Relaxed structures: amorphous Co77B15Nb8

A learned potential made each cell by melting and quenching, and DFT then relaxed it at 0 K.

A cell of the glass, with its volume free (15 B, 77 Co and 8 Nb atoms), relaxed in r2SCAN:
100
Lattice="10.2212 0 0 0 10.2212 0 0 0 10.2212" pbc="T T T"
B 7.961 2.758 0.024
Co 6.561 1.148 0.068
Co 5.639 5.347 0.116
Co 9.361 6.259 0.662
Co 2.962 8.59 0.675
Co 3.818 4.08 0.88
Co 7.353 9.468 1.014
B 9.338 9.914 1.034
Co 2.559 2.075 1.12
B 0.906 5.44 1.079
Nb 9.88 3.402 1.164
Co 4.157 0.263 1.251
Co 0.422 0.973 1.609
B 2.156 0.038 1.739
Co 8.289 1.537 1.69
B 6.843 6.019 1.67
B 4.581 2.166 1.76
Nb 6.498 3.502 1.828
Nb 5.355 7.94 1.766
Co 0.569 8.576 2.019
Nb 2.6 6.709 2.244
Co 8.248 7.603 2.18
Co 1.875 4.14 2.262
Co 6.071 0.832 2.402
Co 4.828 5.578 2.446
Co 8.315 5.122 2.644
B 1.34 2.257 2.855
Co 0.167 6.254 2.861
Co 3.021 9.001 3.029
Co 8.89 9.94 2.969
B 8.41 3.104 3.094
Co 3.945 3.391 3.208
B 4.818 9.816 3.173
Co 3.304 1.146 3.438
Co 0.057 4.138 3.82
Co 6.725 9.075 3.848
Co 1.028 0.071 3.864
Co 9.787 1.882 3.901
Co 6.724 6.605 3.906
Co 7.434 1.486 4.091
Co 2.647 5.176 4.152
Co 4.21 7.183 4.317
Co 9.313 7.993 4.268
Co 1.546 7.477 4.47
Co 5.217 4.84 4.584
Co 7.437 3.9 4.728
Co 1.892 2.774 4.767
Co 8.845 5.789 4.856
B 2.472 9.308 4.878
Co 4.419 9.579 5.031
Nb 5.151 2.034 5.082
Co 8.792 10.078 5.231
B 5.703 8.087 5.408
B 6.761 5.613 5.848
B 2.928 6.344 5.794
Co 1.108 5.325 5.868
Co 0.717 9.174 5.912
Co 2.61 0.809 6.047
Co 9.81 3.577 5.996
Co 6.655 10.069 6.055
Co 3.507 4.334 6.157
Co 0.097 1.313 6.262
Co 7.436 7.549 6.263
Co 9.896 7.069 6.404
Co 2.913 8.195 6.467
Co 4.874 6.412 6.593
B 4.484 0.431 6.742
Nb 7.792 2.101 6.652
Co 5.845 3.973 6.727
Co 8.273 4.876 7.063
Co 5.121 8.812 7.302
Co 9.075 9.318 7.373
Co 4.096 2.364 7.469
Nb 1.654 3.16 7.464
Co 1.238 0.115 7.888
Co 2.516 6.103 7.853
Co 5.91 0.919 8.069
Co 0.801 8.028 8.109
Co 0.193 5.446 8.2
Co 6.518 5.828 8.172
Co 8.641 6.941 8.382
Co 9.396 3.291 8.646
Co 4.195 4.513 8.56
Co 7.165 9.048 8.556
Co 3.017 8.529 8.678
Co 6.624 3.232 8.797
Co 3.244 0.702 8.961
Co 4.919 7.199 8.977
Nb 8.959 0.889 9.29
B 2.951 2.877 9.365
Co 1.083 1.876 9.535
Co 5.192 9.386 9.734
Co 1.696 4.408 9.782
Co 4.738 2.327 9.921
Co 7.96 4.866 9.907
Co 9.28 8.445 9.963
Co 1.205 7.064 10.121
Co 1.092 9.676 10.085
Co 3.364 6.179 10.213
Co 7.084 7.281 10.168

A cell of the glass, with its volume free (15 B, 77 Co and 8 Nb atoms), relaxed in r2SCAN:
100
Lattice="10.1889 0 0 0 10.1889 0 0 0 10.1889" pbc="T T T"
B 7.798 2.767 0.109
Co 1.718 7.263 0.103
Co 0.574 5.175 0.346
Nb 9.059 7.095 0.475
Co 1.796 3.107 0.719
Co 4.114 3.417 0.928
Co 10.156 1.451 1.091
Co 4.795 9.804 1.141
B 7.277 5.642 1.276
Co 5.004 5.683 1.337
Co 2.345 0.877 1.391
Co 6.54 3.732 1.438
Co 8.7 9.499 1.372
B 6.744 10.131 1.447
Co 7.696 1.63 1.746
Nb 3.245 7.914 1.947
Nb 9.1 4.036 2.041
Co 0.969 9.133 1.987
Co 5.263 1.766 2.13
Nb 6.372 7.778 2.128
Co 2.57 4.936 2.267
Co 0.872 6.564 2.324
B 3.876 0.423 2.729
Co 8.636 6.413 2.738
B 9.679 8.09 2.694
Co 3.111 2.53 2.916
Co 0.824 2.618 2.921
Co 9.194 0.857 3.198
Co 4.836 3.991 3.286
Co 6.63 5.437 3.349
Co 6.369 0.15 3.499
Co 4.361 6.453 3.553
Co 2.122 0.2 3.696
Co 8.134 8.807 3.732
Co 4.318 8.992 3.874
Nb 7.084 2.814 3.952
Co 0.703 4.791 4.083
Co 2.084 7.723 4.168
B 0.483 1.25 4.388
Co 0.183 9.31 4.398
B 7.802 6.84 4.45
Co 4.265 1.215 4.629
Co 9.972 6.963 4.599
Co 3.04 4.773 4.681
Co 8.564 4.899 4.814
Co 6.144 7.844 4.91
Co 2.12 2.405 4.985
Co 9.656 2.82 5.053
Co 8.597 0.59 5.435
Co 5.33 5.356 5.361
B 6.912 9.66 5.38
Co 3.912 7.313 5.763
Co 2.793 9.447 5.76
Co 6.264 1.454 5.875
Co 4.241 3.178 5.958
Co 1.787 6.148 5.978
Co 8.507 8.308 6.006
Co 0.892 0.704 6.203
B 8.01 2.469 6.212
Co 0.881 8.254 6.343
Co 4.967 9.639 6.3
Co 7.333 6.216 6.359
Co 6.451 3.851 6.631
Nb 1.17 3.683 6.821
Co 9.741 6.216 6.875
Co 3.085 1.335 7.021
Co 8.77 4.153 7.229
Co 3.776 5.216 7.257
Co 9.526 1.81 7.463
B 5.791 5.694 7.596
Co 5.629 7.769 7.65
Co 9.646 9.708 7.663
Nb 7.17 10.129 7.72
Co 5.142 1.894 7.875
Co 1.9 9.64 7.966
Co 3.095 7.641 8.077
B 7.428 5.389 8.16
Co 8.076 7.602 8.174
Co 7.44 2.474 8.268
Co 1.592 5.801 8.273
Co 0.298 7.725 8.549
Co 3.151 3.304 8.581
B 9.99 4.904 8.661
Co 4.687 9.765 8.681
B 4.672 6.208 8.824
Co 1.386 1.559 8.908
B 1.349 3.952 9.13
Nb 5.665 4.028 9.238
B 8.754 9.047 9.403
Co 9.779 2.999 9.495
Co 8.526 0.845 9.664
Co 6.574 6.5 9.696
Co 3.774 1.461 9.811
Co 8.219 4.7 9.819
Co 3.18 5.394 10.001
Co 4.555 7.747 10.029
Co 6.767 8.958 9.971
Co 0.439 9.681 9.979
Co 6.14 1.335 10.052
Co 2.741 9.387 10.055

A cell of the glass, with its volume free (15 B, 77 Co and 8 Nb atoms), relaxed in r2SCAN:
100
Lattice="10.2035 0 0 0 10.2035 0 0 0 10.2035" pbc="T T T"
Nb 1.942 5.978 0.139
Co 5.991 5.007 0.27
Co 9.537 2.614 0.373
Co 0.25 7.889 0.352
B 6.648 3.028 0.494
Nb 5.476 7.728 0.55
B 5.757 1.477 0.673
Nb 1.83 2.944 0.698
B 4.221 5.87 0.663
Co 10.03 5.113 0.836
Nb 8.082 6.539 0.776
Co 8.044 9.051 0.841
Co 7.696 1.237 1.036
Nb 0.067 0.213 1.201
Nb 3.04 8.763 1.376
Co 3.807 1.364 1.462
Co 3.796 4.221 1.544
Co 7.847 4.063 1.733
Co 5.815 10.004 1.82
B 9.801 3.836 2.241
Co 3.603 6.51 2.44
Co 0.63 2.208 2.647
Co 9.534 8.236 2.569
Nb 5.697 2.82 2.654
Co 6.152 5.529 2.712
Co 1.297 7.062 2.661
Co 1.517 4.725 2.801
Co 7.049 7.8 2.805
B 4.951 8.3 2.765
Co 2.05 0.34 2.965
Co 8.567 2.13 2.996
Co 7.892 10.061 3.068
Co 2.976 2.687 3.236
Co 8.966 5.79 3.157
Co 4.343 0.513 3.607
Co 4.009 4.763 3.919
Co 3.199 8.494 3.865
Co 9.982 0.101 4.052
Co 9.975 3.748 4.342
Co 7.65 3.922 4.361
Co 5.072 6.953 4.355
Co 5.979 9.226 4.387
Co 6.621 1.426 4.614
Co 0.864 8.329 4.66
Co 1.185 1.85 4.792
Co 0.462 5.929 4.833
Co 8.647 8.257 4.765
B 3.164 1.617 4.889
Co 7.303 6.505 4.856
Co 2.095 4.031 5.07
Co 2.699 6.551 5.136
Co 4.692 2.801 5.196
B 7.845 10.061 5.193
Co 8.87 1.756 5.45
Co 5.798 4.775 5.398
Co 2.444 10.071 5.389
Co 4.778 0.559 5.955
Co 4.156 8.507 6.034
B 8.829 3.758 6.257
Co 0.409 3.044 6.584
Co 6.914 3.025 6.597
Co 3.717 4.876 6.601
Co 9.93 7.077 6.633
Co 0.677 0.6 6.694
Co 5.495 6.598 6.73
Co 6.602 8.768 6.674
Co 9.115 9.503 6.714
Co 2.687 2.243 6.773
Co 7.892 5.403 6.821
B 8.005 7.411 6.821
Co 1.764 8.37 6.861
Co 7.161 0.759 6.998
B 9.95 4.966 7.11
B 1.806 4.204 7.16
B 3.425 7.009 7.195
Co 4.833 2.142 7.733
Co 3.082 0.064 7.8
B 5.374 0.053 7.817
Co 1.801 6.053 7.761
Co 8.924 2.215 7.879
Co 5.68 4.407 8.018
Co 4.806 8.362 8.307
B 0.694 7.578 8.537
Co 6.854 6.741 8.638
Co 1.005 1.771 8.697
Co 3.031 3.902 8.722
Co 8.735 8.313 8.677
Co 0.689 9.57 8.732
Co 9.554 6.125 8.803
Co 0.53 4.059 8.855
Co 4.209 6.082 8.875
B 3.163 1.806 9.041
Co 6.741 1.853 9.027
Nb 8.059 4.172 9.125
Co 2.651 8.169 9.12
Co 8.897 0.465 9.241
Co 6.747 9.515 9.206
Co 4.631 0.316 9.675
Co 4.709 2.916 9.995
Co 2.252 0.362 10.162

A cell of the glass, with its volume free (15 B, 77 Co and 8 Nb atoms), relaxed in r2SCAN:
100
Lattice="10.2061 0 0 0 10.2061 0 0 0 10.2061" pbc="T T T"
Co 0.573 9.392 0.001
Co 0.735 6.415 0.19
Co 9.943 4.084 0.321
Co 8.502 5.853 0.259
Nb 2.741 8.612 0.528
Nb 5.488 6.373 0.579
B 7.603 7.576 0.586
Co 6.685 0.639 0.844
Co 8.464 2.264 0.76
B 1.847 2.931 0.951
Co 4.079 3.941 1.138
Co 9.486 7.912 1.274
Co 5.145 8.985 1.262
Co 9.501 0.281 1.591
Co 4.222 1.116 1.641
Co 1.861 0.815 1.717
Co 1.936 4.932 1.728
Co 6.236 2.71 1.797
Co 8.068 4.175 2.017
Co 7.4 8.983 2.068
B 0.927 9.275 2.196
Co 0.209 2.806 2.282
Co 3.603 6.662 2.277
Co 9.939 5.471 2.361
Co 1.298 7.304 2.432
Co 7.735 6.643 2.596
Co 5.802 4.983 2.735
Co 3.382 9.09 2.879
Co 2.525 2.922 2.956
Co 5.616 7.66 3.068
Nb 7.913 1.167 3.28
Co 4.772 2.66 3.44
Co 9.442 8.691 3.448
Co 5.466 0.016 3.508
Co 0.408 0.696 3.66
B 7.045 3.325 3.689
Co 3.683 4.913 3.792
B 7.579 5.037 3.916
B 2.178 6.414 4.01
Co 2.977 0.921 4.052
Co 9.157 3.56 4.136
Co 1.267 4.639 4.241
Nb 1.56 8.692 4.515
Nb 9.571 6.278 4.71
Co 7.56 8.221 4.716
Co 3.869 7.345 4.759
Co 6.171 6.366 4.942
B 5.479 8.6 4.865
Co 1.174 2.482 4.98
Co 5.763 4.066 5.078
B 9.552 1.759 5.22
Co 8.959 10.029 5.316
Co 5.18 1.682 5.476
Co 7.51 2.24 5.478
Co 3.33 3.203 5.467
Co 4.015 9.742 5.821
Co 6.613 10.154 5.758
Co 7.857 4.705 5.919
Co 1.074 0.338 6.044
B 2.882 1.292 6.033
Co 1.681 6.659 6.039
Co 3.892 5.469 6.239
Co 9.657 3.477 6.507
Co 9.933 8.111 6.51
B 4.876 3.454 6.694
Co 1.7 4.361 6.675
Co 7.982 6.809 6.74
Co 5.789 8.069 6.835
B 1.622 8.742 6.879
Co 3.409 7.813 7.108
Co 8.758 1.225 7.188
Co 5.928 5.366 7.269
Co 7.964 9.097 7.468
Co 4.16 1.599 7.607
Co 6.602 2.959 7.592
B 4.61 9.62 7.748
Nb 1.446 2.17 7.775
B 2.537 5.884 7.929
Co 6.355 0.575 8.02
Nb 0.006 5.663 7.963
Co 0.136 9.879 8.067
B 4.383 6.331 8.236
Co 2.591 9.946 8.208
Co 7.979 4.786 8.297
Co 1.453 7.665 8.539
Co 9.131 2.835 8.726
Nb 4.103 4.074 8.679
Co 6.932 6.853 8.801
Co 9.172 7.891 9.078
Co 4.602 8.088 9.1
B 7.356 1.948 9.225
Co 8.593 0.295 9.514
Co 1.756 4.174 9.468
Co 4.575 0.142 9.659
Co 6.731 8.976 9.651
Co 2.971 1.908 9.841
Co 5.403 2.237 9.815
Co 3.1 6.174 9.945
Co 0.53 1.661 10.106
Co 6.738 4.112 10.092
